Relaxed structures from a DFT study of SiCl3N(CH3)2 adsorbed on Co/Si-terminated CoSi2(110)

They can include metastable forms and reference structures, such as a clean host or a free molecule. Learned potentials proposed many of the starting structures, and made any amorphous part.

A slab (C2Cl3Co30H6NSi61), relaxed in rev-vdW-DF2 with the first 54 atoms held:
103
Lattice="11.3475 0 0 -3.7825 10.6985 0 0 0 27.5" pbc="T T F"
Co 0 0 6
Si 6.935 0.446 6
Si 9.456 1.337 6
Co 5.043 1.783 6
Si 0.63 2.229 6
Si 3.152 3.12 6
Co -1.261 3.566 6
Si 5.674 4.012 6
Si 8.195 4.904 6
Co 3.783 5.349 6
Si -0.63 5.795 6
Si 1.891 6.687 6
Co -2.522 7.132 6
Si 4.413 7.578 6
Si 6.935 8.47 6
Co 2.522 8.915 6
Si -1.891 9.361 6
Si 0.63 10.253 6
Si 1.261 0.446 7.891
Co 8.195 0.892 7.891
Si 3.783 1.337 7.891
Si 6.304 2.229 7.891
Co 1.891 2.675 7.891
Si 8.826 3.12 7.891
Si 0 4.012 7.891
Co 6.935 4.458 7.891
Si 2.522 4.904 7.891
Si 5.043 5.795 7.891
Co 0.63 6.241 7.891
Si 7.565 6.687 7.891
Si -1.261 7.578 7.891
Co 5.674 8.024 7.891
Si 1.261 8.47 7.891
Si 3.782 9.361 7.891
Co -0.63 9.807 7.891
Si 6.304 10.253 7.891
Co 0 0 9.783
Si 6.935 0.446 9.783
Si 9.456 1.337 9.783
Co 5.043 1.783 9.783
Si 0.63 2.229 9.783
Si 3.152 3.12 9.783
Co -1.261 3.566 9.783
Si 5.674 4.012 9.783
Si 8.195 4.904 9.783
Co 3.783 5.349 9.783
Si -0.63 5.795 9.783
Si 1.891 6.687 9.783
Co -2.522 7.132 9.783
Si 4.413 7.578 9.783
Si 6.935 8.47 9.783
Co 2.522 8.915 9.783
Si -1.891 9.361 9.783
Si 0.63 10.253 9.783
Co 1.906 2.67 11.608
Co 6.921 4.445 11.645
Co 0.636 6.244 11.611
Co -0.621 9.819 11.603
Si 1.266 0.447 11.687
Co 8.176 0.905 11.709
Si 6.25 2.231 11.747
Si 8.834 3.144 11.687
Si 0.01 4.012 11.684
Si 2.528 4.906 11.694
Si 5.031 5.784 11.696
Si 7.58 6.674 11.691
Si -1.26 7.584 11.69
Co 5.673 8.02 11.679
Si 1.264 8.469 11.695
Si 3.771 9.351 11.691
Si 6.31 10.252 11.681
Si 3.813 1.348 11.758
Co 0.031 0.004 13.547
Si 6.839 0.419 13.461
Si 9.579 1.38 13.456
Si 3.067 3.111 13.54
Co -1.24 3.597 13.548
Si 5.689 4.023 13.535
Si 8.2 4.901 13.537
Si 4.35 7.554 13.506
Si 7.003 8.49 13.496
Si 0.689 2.263 13.574
Co 3.777 5.327 13.569
Si -0.557 5.829 13.559
Si 1.842 6.65 13.565
Co -2.501 7.123 13.556
Co 2.495 8.913 13.571
Si -1.827 9.369 13.566
Si 0.54 10.21 13.552
Co 5.015 1.78 13.743
H 2.666 1.727 16.084
H 3.947 3.763 16.182
H 3.434 0.143 16.327
N 4.762 1.816 16.341
C 3.445 1.192 16.646
Cl 7.873 1.795 16.608
H 5.688 3.729 16.553
C 4.726 3.243 16.761
Cl 2.266 9.67 16.758
Si 6.081 0.979 17.141
H 3.214 1.256 17.725
H 4.488 3.336 17.835
Cl 5.897 1.181 19.183

A slab (C2Cl3Co30H6NSi61), relaxed in rev-vdW-DF2 with the first 54 atoms held:
103
Lattice="11.3475 0 0 -3.7825 10.6985 0 0 0 27.5" pbc="T T F"
Co 0 0 6
Si 6.935 0.446 6
Si 9.456 1.337 6
Co 5.043 1.783 6
Si 0.63 2.229 6
Si 3.152 3.12 6
Co -1.261 3.566 6
Si 5.674 4.012 6
Si 8.195 4.904 6
Co 3.783 5.349 6
Si -0.63 5.795 6
Si 1.891 6.687 6
Co -2.522 7.132 6
Si 4.413 7.578 6
Si 6.935 8.47 6
Co 2.522 8.915 6
Si -1.891 9.361 6
Si 0.63 10.253 6
Si 1.261 0.446 7.891
Co 8.195 0.892 7.891
Si 3.783 1.337 7.891
Si 6.304 2.229 7.891
Co 1.891 2.675 7.891
Si 8.826 3.12 7.891
Si 0 4.012 7.891
Co 6.935 4.458 7.891
Si 2.522 4.904 7.891
Si 5.043 5.795 7.891
Co 0.63 6.241 7.891
Si 7.565 6.687 7.891
Si -1.261 7.578 7.891
Co 5.674 8.024 7.891
Si 1.261 8.47 7.891
Si 3.782 9.361 7.891
Co -0.63 9.807 7.891
Si 6.304 10.253 7.891
Co 0 0 9.783
Si 6.935 0.446 9.783
Si 9.456 1.337 9.783
Co 5.043 1.783 9.783
Si 0.63 2.229 9.783
Si 3.152 3.12 9.783
Co -1.261 3.566 9.783
Si 5.674 4.012 9.783
Si 8.195 4.904 9.783
Co 3.783 5.349 9.783
Si -0.63 5.795 9.783
Si 1.891 6.687 9.783
Co -2.522 7.132 9.783
Si 4.413 7.578 9.783
Si 6.935 8.47 9.783
Co 2.522 8.915 9.783
Si -1.891 9.361 9.783
Si 0.63 10.253 9.783
Co 8.212 0.885 11.612
Co 6.935 4.458 11.624
Co 5.676 8.039 11.61
Co -0.646 9.812 11.632
Si 1.226 0.425 11.747
Si 3.8 1.334 11.696
Si 6.311 2.219 11.69
Co 1.886 2.659 11.664
Si 8.833 3.12 11.692
Si -0.009 4.006 11.688
Si 2.532 4.897 11.685
Si 5.043 5.807 11.688
Co 0.63 6.244 11.681
Si 7.567 6.692 11.694
Si -1.281 7.585 11.697
Si 1.263 8.489 11.69
Si 3.777 9.364 11.697
Si 6.338 10.264 11.751
Si 0.609 2.239 13.517
Si 3.204 3.134 13.509
Si 5.713 4.013 13.547
Si 8.162 4.893 13.544
Co 3.803 5.355 13.549
Si -0.698 5.772 13.494
Si 1.967 6.719 13.488
Si 6.86 8.422 13.545
Si 0.612 10.242 13.537
Si 7.007 0.477 13.572
Si 9.383 1.328 13.555
Co 5.068 1.768 13.558
Co 10.078 3.552 13.566
Co 8.805 7.147 13.573
Si 4.462 7.61 13.577
Co 2.525 8.944 13.561
Si -1.846 9.366 13.557
Co 7.565 10.685 13.691
H -2.329 7.133 15.981
H 0.027 7.938 16.109
Cl 11.065 0.018 16.238
Cl 2.792 1.21 16.924
C -2.51 7.714 16.913
H 7.773 7.982 16.935
N -1.658 8.898 16.924
H 0.375 9.489 16.907
C -0.232 8.579 16.969
Si -2.306 10.407 17.327
H -2.29 7.053 17.771
H 0.024 8.038 17.898
Cl -2.922 10.575 19.283

A slab (C2Cl3Co30H6NSi61), relaxed in rev-vdW-DF2 with the first 54 atoms held:
103
Lattice="11.3475 0 0 -3.7825 10.6985 0 0 0 27.5" pbc="T T F"
Co 0 0 6
Si 6.935 0.446 6
Si 9.456 1.337 6
Co 5.043 1.783 6
Si 0.63 2.229 6
Si 3.152 3.12 6
Co -1.261 3.566 6
Si 5.674 4.012 6
Si 8.195 4.904 6
Co 3.783 5.349 6
Si -0.63 5.795 6
Si 1.891 6.687 6
Co -2.522 7.132 6
Si 4.413 7.578 6
Si 6.935 8.47 6
Co 2.522 8.915 6
Si -1.891 9.361 6
Si 0.63 10.253 6
Si 1.261 0.446 7.891
Co 8.195 0.892 7.891
Si 3.783 1.337 7.891
Si 6.304 2.229 7.891
Co 1.891 2.675 7.891
Si 8.826 3.12 7.891
Si 0 4.012 7.891
Co 6.935 4.458 7.891
Si 2.522 4.904 7.891
Si 5.043 5.795 7.891
Co 0.63 6.241 7.891
Si 7.565 6.687 7.891
Si -1.261 7.578 7.891
Co 5.674 8.024 7.891
Si 1.261 8.47 7.891
Si 3.782 9.361 7.891
Co -0.63 9.807 7.891
Si 6.304 10.253 7.891
Co 0 0 9.783
Si 6.935 0.446 9.783
Si 9.456 1.337 9.783
Co 5.043 1.783 9.783
Si 0.63 2.229 9.783
Si 3.152 3.12 9.783
Co -1.261 3.566 9.783
Si 5.674 4.012 9.783
Si 8.195 4.904 9.783
Co 3.783 5.349 9.783
Si -0.63 5.795 9.783
Si 1.891 6.687 9.783
Co -2.522 7.132 9.783
Si 4.413 7.578 9.783
Si 6.935 8.47 9.783
Co 2.522 8.915 9.783
Si -1.891 9.361 9.783
Si 0.63 10.253 9.783
Co 8.181 0.895 11.635
Co 1.908 2.668 11.608
Co 0.631 6.242 11.618
Co -0.629 9.822 11.607
Si 1.256 0.449 11.698
Si 6.271 2.206 11.744
Si 8.844 3.115 11.695
Si 0.009 4.003 11.69
Co 6.929 4.443 11.674
Si 2.526 4.903 11.692
Si 5.032 5.79 11.688
Si 7.576 6.682 11.685
Si -1.26 7.589 11.688
Co 5.673 8.027 11.687
Si 1.262 8.475 11.695
Si 3.762 9.368 11.697
Si 6.308 10.272 11.691
Si 3.816 1.347 11.751
Si 9.444 1.329 13.535
Si 5.633 4.015 13.507
Si 8.264 4.923 13.498
Si 4.336 7.553 13.489
Si 7.018 8.504 13.485
Si 0.549 10.203 13.548
Co 0.006 0.029 13.562
Si 6.976 0.448 13.555
Si 0.71 2.261 13.575
Si 3.073 3.109 13.558
Co -1.232 3.552 13.557
Co 3.768 5.336 13.566
Si -0.579 5.8 13.555
Si 1.845 6.673 13.551
Co -2.497 7.14 13.551
Co 2.498 8.93 13.574
Si -1.837 9.396 13.58
Co 5.044 1.767 13.69
H 2.703 8.913 15.981
H 5.064 9.706 16.113
Cl 4.765 1.806 16.238
H 9.202 0.557 16.914
Cl 7.848 2.985 16.91
C 2.523 9.498 16.911
H 1.46 9.774 16.929
N 3.382 10.676 16.921
C 4.805 10.348 16.973
Si 6.525 1.492 17.323
H 2.735 8.839 17.771
H 5.053 9.805 17.902
Cl 5.918 1.67 19.28

A slab (C2Cl3Co30H6NSi61), relaxed in rev-vdW-DF2 with the first 54 atoms held:
103
Lattice="11.3475 0 0 -3.7825 10.6985 0 0 0 27.5" pbc="T T F"
Co 0 0 6
Si 6.935 0.446 6
Si 9.456 1.337 6
Co 5.043 1.783 6
Si 0.63 2.229 6
Si 3.152 3.12 6
Co -1.261 3.566 6
Si 5.674 4.012 6
Si 8.195 4.904 6
Co 3.783 5.349 6
Si -0.63 5.795 6
Si 1.891 6.687 6
Co -2.522 7.132 6
Si 4.413 7.578 6
Si 6.935 8.47 6
Co 2.522 8.915 6
Si -1.891 9.361 6
Si 0.63 10.253 6
Si 1.261 0.446 7.891
Co 8.195 0.892 7.891
Si 3.783 1.337 7.891
Si 6.304 2.229 7.891
Co 1.891 2.675 7.891
Si 8.826 3.12 7.891
Si 0 4.012 7.891
Co 6.935 4.458 7.891
Si 2.522 4.904 7.891
Si 5.043 5.795 7.891
Co 0.63 6.241 7.891
Si 7.565 6.687 7.891
Si -1.261 7.578 7.891
Co 5.674 8.024 7.891
Si 1.261 8.47 7.891
Si 3.782 9.361 7.891
Co -0.63 9.807 7.891
Si 6.304 10.253 7.891
Co 0 0 9.783
Si 6.935 0.446 9.783
Si 9.456 1.337 9.783
Co 5.043 1.783 9.783
Si 0.63 2.229 9.783
Si 3.152 3.12 9.783
Co -1.261 3.566 9.783
Si 5.674 4.012 9.783
Si 8.195 4.904 9.783
Co 3.783 5.349 9.783
Si -0.63 5.795 9.783
Si 1.891 6.687 9.783
Co -2.522 7.132 9.783
Si 4.413 7.578 9.783
Si 6.935 8.47 9.783
Co 2.522 8.915 9.783
Si -1.891 9.361 9.783
Si 0.63 10.253 9.783
Co 1.895 2.677 11.615
Co 0.635 6.249 11.602
Co -0.619 9.805 11.611
Si 1.266 0.444 11.689
Co 8.185 0.881 11.651
Si 3.791 1.339 11.698
Si 6.29 2.219 11.697
Si 8.839 3.112 11.689
Si 0 4.018 11.691
Co 6.931 4.455 11.683
Si 2.528 4.905 11.7
Si 5.026 5.79 11.697
Si 7.573 6.691 11.683
Si -1.257 7.581 11.692
Co 5.66 8.028 11.674
Si 1.285 8.48 11.742
Si 3.744 9.355 11.737
Si 6.314 10.267 11.689
Si 6.934 0.462 13.535
Si 9.474 1.342 13.529
Si 5.61 3.993 13.508
Si 8.268 4.928 13.491
Si 1.809 6.643 13.537
Si 4.394 7.562 13.515
Si 7.007 8.494 13.476
Co 0.017 0.014 13.555
Co 5.036 1.768 13.576
Si 0.691 2.252 13.555
Si 3.103 3.094 13.555
Co -1.241 3.564 13.556
Co 3.762 5.357 13.584
Si -0.567 5.814 13.576
Co -2.499 7.143 13.552
Si -1.829 9.395 13.576
Si 0.55 10.244 13.555
Co 2.513 8.905 13.675
H 7.058 7.162 16.278
Cl 2.309 8.897 16.293
H 6.487 9.512 16.303
H 5.872 5.937 16.78
H 4.881 10.043 16.845
Cl 3.119 5.67 16.86
N 5.199 7.945 16.868
C 6.258 6.94 17.003
C 5.685 9.319 17.035
Si 3.595 7.607 17.306
H 6.695 6.944 18.019
H 6.087 9.488 18.051
Cl 3.17 7.934 19.293

A slab (C2Cl3Co30H6NSi61), relaxed in rev-vdW-DF2 with the first 54 atoms held:
103
Lattice="11.3475 0 0 -3.7825 10.6985 0 0 0 27.5" pbc="T T F"
Co 0 0 6
Si 6.935 0.446 6
Si 9.456 1.337 6
Co 5.043 1.783 6
Si 0.63 2.229 6
Si 3.152 3.12 6
Co -1.261 3.566 6
Si 5.674 4.012 6
Si 8.195 4.904 6
Co 3.783 5.349 6
Si -0.63 5.795 6
Si 1.891 6.687 6
Co -2.522 7.132 6
Si 4.413 7.578 6
Si 6.935 8.47 6
Co 2.522 8.915 6
Si -1.891 9.361 6
Si 0.63 10.253 6
Si 1.261 0.446 7.891
Co 8.195 0.892 7.891
Si 3.783 1.337 7.891
Si 6.304 2.229 7.891
Co 1.891 2.675 7.891
Si 8.826 3.12 7.891
Si 0 4.012 7.891
Co 6.935 4.458 7.891
Si 2.522 4.904 7.891
Si 5.043 5.795 7.891
Co 0.63 6.241 7.891
Si 7.565 6.687 7.891
Si -1.261 7.578 7.891
Co 5.674 8.024 7.891
Si 1.261 8.47 7.891
Si 3.782 9.361 7.891
Co -0.63 9.807 7.891
Si 6.304 10.253 7.891
Co 0 0 9.783
Si 6.935 0.446 9.783
Si 9.456 1.337 9.783
Co 5.043 1.783 9.783
Si 0.63 2.229 9.783
Si 3.152 3.12 9.783
Co -1.261 3.566 9.783
Si 5.674 4.012 9.783
Si 8.195 4.904 9.783
Co 3.783 5.349 9.783
Si -0.63 5.795 9.783
Si 1.891 6.687 9.783
Co -2.522 7.132 9.783
Si 4.413 7.578 9.783
Si 6.935 8.47 9.783
Co 2.522 8.915 9.783
Si -1.891 9.361 9.783
Si 0.63 10.253 9.783
Co 8.197 0.893 11.61
Co 6.945 4.467 11.607
Co 5.682 8.019 11.608
Si 1.246 0.439 11.69
Si 3.798 1.334 11.689
Si 6.305 2.236 11.692
Co 1.892 2.674 11.672
Si 8.833 3.121 11.706
Si -0.017 4.003 11.699
Si 2.531 4.909 11.687
Si 5.046 5.793 11.695
Co 0.614 6.244 11.684
Si 7.589 6.694 11.744
Si -1.3 7.575 11.733
Si 1.271 8.478 11.689
Si 3.785 9.359 11.69
Co -0.637 9.799 11.66
Si 6.308 10.255 11.691
Si 0.587 2.2 13.492
Si 3.212 3.139 13.5
Si -0.684 5.773 13.496
Si 1.964 6.708 13.495
Si 6.842 8.472 13.543
Si -1.909 9.382 13.515
Si 0.667 10.265 13.521
Si 6.996 0.469 13.561
Si 9.395 1.294 13.552
Co 5.064 1.788 13.558
Co 10.07 3.553 13.593
Si 5.744 4.035 13.576
Si 8.115 4.858 13.563
Co 3.803 5.354 13.559
Si 4.473 7.605 13.572
Co 2.538 8.925 13.555
Co 7.552 10.687 13.573
Co 8.807 7.136 13.676
H 10.078 3.359 15.691
Cl 8.504 7.383 16.276
H 7.699 3.708 16.553
C -0.947 3.632 16.735
H 0.07 4.035 16.679
Cl 0.334 6.721 17.107
H -0.936 2.688 17.306
N 9.478 4.575 17.324
C 8.128 4.039 17.516
Si -1.603 6.233 17.515
H 7.461 4.798 17.947
H 8.16 3.177 18.204
Cl -2.114 6.867 19.395
